Relaxed surfaces of Hf4ZnN2 (Cmcm)

Miller indices refer to the conventional cell with roughly a = 3.3 Å, b = 11.1 Å, c = 11.5 Å. A slab's termination, or an adsorbate's site, needn't be the most stable one. Unless it was free, the lattice is the bulk crystal's, which may come from another functional.

A (012) slab (40 Hf, 20 N and 10 Zn atoms), relaxed in r2SCAN with the first 23 atoms held:
70
Lattice="3.3032 0 0 0 24.859 0 0 0 26.9948" pbc="T T F"
Hf 0 7.19 11.329
Hf 0 19.62 11.329
N 1.652 21.246 11.385
Hf 1.652 10.088 11.45
Hf 0 22.749 11.57
Hf 0 1.732 11.72
Zn 1.652 14.491 11.891
N 1.652 8.177 12.624
N 0 11.109 12.569
Zn 0 4.794 13.303
Hf 1.652 17.553 13.473
Hf 1.652 21.395 13.623
Hf 0 9.197 13.743
N 0 22.898 13.808
N 0 1.292 13.92
Hf 1.652 12.095 13.864
Hf 1.652 24.524 13.864
Hf 0 14.993 13.985
Hf 1.652 2.795 14.105
Hf 1.652 6.637 14.255
Zn 0 19.396 14.425
N 1.652 16.013 15.104
N 0 13.081 15.159
N 1.652 23.265 7.838
N 0 1.477 7.893
Zn 0 19.733 8.252
Hf 0 24.328 8.336
Hf 1.652 7.72 8.567
Hf 1.652 11.734 8.576
Hf 1.652 2.301 8.739
N 0 13.117 8.664
Hf 0 5.191 8.798
N 0 16.227 8.859
Hf 1.652 17.727 8.995
Hf 1.652 14.702 9.064
Hf 1.652 21.715 9.144
Zn 0 9.685 9.324
N 1.652 6.168 10.037
N 0 3.372 10.168
Zn 1.652 24.727 10.676
Hf 0 12.626 10.971
Hf 0 16.505 11.129
Hf 1.652 4.329 11.203
N 1.652 17.993 11.222
Zn 1.652 9.666 15.827
Hf 0 22.512 15.995
Hf 0 1.406 16.153
N 1.652 2.912 16.325
Hf 1.652 14.129 16.32
Hf 0 4.54 16.37
Hf 0 16.996 16.403
N 1.652 6.159 16.519
Hf 1.652 19.894 16.544
Hf 0 7.641 16.61
Hf 0 11.542 16.745
Zn 1.652 24.332 17.133
N 0 20.957 17.643
N 1.652 18.028 17.7
Hf 1.652 2.518 18.515
Zn 0 14.493 18.469
Hf 1.652 6.336 18.742
Hf 1.652 9.414 18.666
Hf 1.652 21.949 18.725
N 0 7.846 18.87
Hf 0 19.074 18.923
N 0 11.001 19.053
Hf 1.652 12.396 19.145
Hf 1.652 16.509 19.168
Hf 0 0.058 19.276
Zn 0 4.311 19.786

A (021) slab (24 Hf, 12 N and 6 Zn atoms), relaxed in r2SCAN with the first 18 atoms held:
42
Lattice="3.3032 0 0 1.6516 12.6779 0 0 0 29.6368" pbc="T T F"
Hf 1.652 4.764 12.197
Zn 1.652 0.368 12.47
Hf 3.303 9.946 12.612
Zn 3.303 6.845 12.754
Hf 3.303 2.449 13.027
N 1.652 3.541 14.077
N 1.652 9.958 14.24
Hf 1.652 12.192 14.447
Hf 1.652 7.748 14.621
Hf 3.303 4.809 15.097
Hf 1.652 1.87 15.573
Hf 3.303 10.104 15.747
N 3.303 12.337 15.954
N 1.652 6.077 16.117
Hf 3.303 7.169 17.167
Zn 3.303 2.773 17.44
Hf 1.652 12.35 17.582
Zn 1.652 9.249 17.724
Zn 1.652 10.585 7.237
Zn 1.652 4.519 7.704
Hf 1.652 7.503 7.896
Hf 1.652 0.138 8.154
N 3.303 1.16 9.051
N 3.303 7.589 9.293
Hf 3.303 9.853 9.352
Hf 3.303 5.339 9.651
Hf 1.652 2.378 10.18
Hf 1.652 12.129 10.627
Hf 1.652 7.751 10.804
N 1.652 9.96 10.953
N 3.303 3.667 11.14
Hf 1.652 4.854 18.026
N 3.303 5.91 19.084
N 3.303 12.407 19.276
Hf 1.652 1.95 19.406
Hf 3.303 10.202 19.579
Hf 1.652 7.26 19.962
Hf 3.303 4.226 20.571
N 3.303 2.054 20.742
Hf 1.652 12.542 20.745
N 3.303 8.379 21.168
Hf 1.652 9.462 21.92

A (045) slab (48 Hf, 24 N and 12 Zn atoms), relaxed in r2SCAN with the first 34 atoms held:
84
Lattice="3.3032 0 0 1.6516 35.8197 0 0 0 26.6002" pbc="T T F"
Hf 3.303 32.802 11.164
Hf 1.652 19.494 11.267
Hf 3.303 22.105 11.31
N 1.652 34.38 11.564
Zn 3.303 2.114 11.705
N 1.652 5.563 11.759
Hf 3.303 14.013 12.024
Hf 1.652 24.911 12.044
Hf 3.303 35.81 12.064
N 3.303 8.44 12.328
Zn 1.652 11.889 12.383
N 1.652 15.442 12.524
Hf 3.303 27.718 12.777
Hf 1.652 30.328 12.821
Hf 3.303 17.02 12.923
Hf 1.652 3.712 13.026
Hf 3.303 6.323 13.07
N 1.652 18.598 13.323
Zn 1.652 22.151 13.464
N 3.303 25.6 13.518
Hf 1.652 9.129 13.803
Hf 3.303 20.027 13.823
Hf 1.652 34.05 13.783
N 1.652 28.477 14.087
Zn 3.303 31.927 14.142
N 3.303 35.48 14.283
Hf 3.303 11.935 14.536
Hf 1.652 14.546 14.58
Hf 3.303 1.238 14.682
Hf 3.303 23.749 14.785
Hf 1.652 26.36 14.829
N 1.652 2.816 15.082
Zn 1.652 6.369 15.223
N 3.303 9.818 15.278
Hf 3.303 3.322 7.489
Hf 1.652 5.865 7.675
N 3.303 1.374 8.428
Hf 1.652 9.896 8.557
N 1.652 4.083 8.821
Zn 3.303 7.695 8.774
Hf 3.303 20.715 8.768
N 3.303 11.229 8.939
Hf 1.652 23.424 9.147
Hf 3.303 25.988 9.442
Hf 1.652 35.291 9.511
Hf 1.652 2.036 9.594
Hf 1.652 12.72 9.652
Zn 3.303 17.941 9.67
N 3.303 14.263 9.765
N 1.652 21.347 10.036
Hf 1.652 15.705 10.248
Hf 3.303 4.871 10.294
Hf 3.303 29.926 10.285
N 3.303 24.197 10.561
Zn 1.652 27.756 10.608
N 1.652 31.27 10.646
Hf 1.652 7.654 10.957
Hf 3.303 10.261 11.092
Hf 3.303 4.24 15.525
Hf 3.303 29.123 15.542
Hf 1.652 18.343 15.605
N 1.652 12.687 15.842
N 3.303 19.774 16.082
Zn 3.303 16.118 16.18
Hf 1.652 21.323 16.197
Hf 1.652 31.919 16.249
Hf 3.303 34.498 16.409
Hf 3.303 8.006 16.481
Hf 1.652 10.603 16.707
N 3.303 22.796 16.929
Zn 3.303 26.314 17.008
N 1.652 29.895 17.039
Hf 3.303 13.318 17.078
Hf 1.652 2.597 17.34
Hf 1.652 24.136 17.301
N 3.303 32.544 17.402
Zn 3.303 0.456 17.657
N 3.303 4.041 17.804
Hf 1.652 5.584 17.935
Hf 1.652 28.099 18.162
Hf 3.303 30.638 18.381
N 3.303 7.061 18.636
Hf 1.652 8.406 19.009
Zn 3.303 10.775 18.963
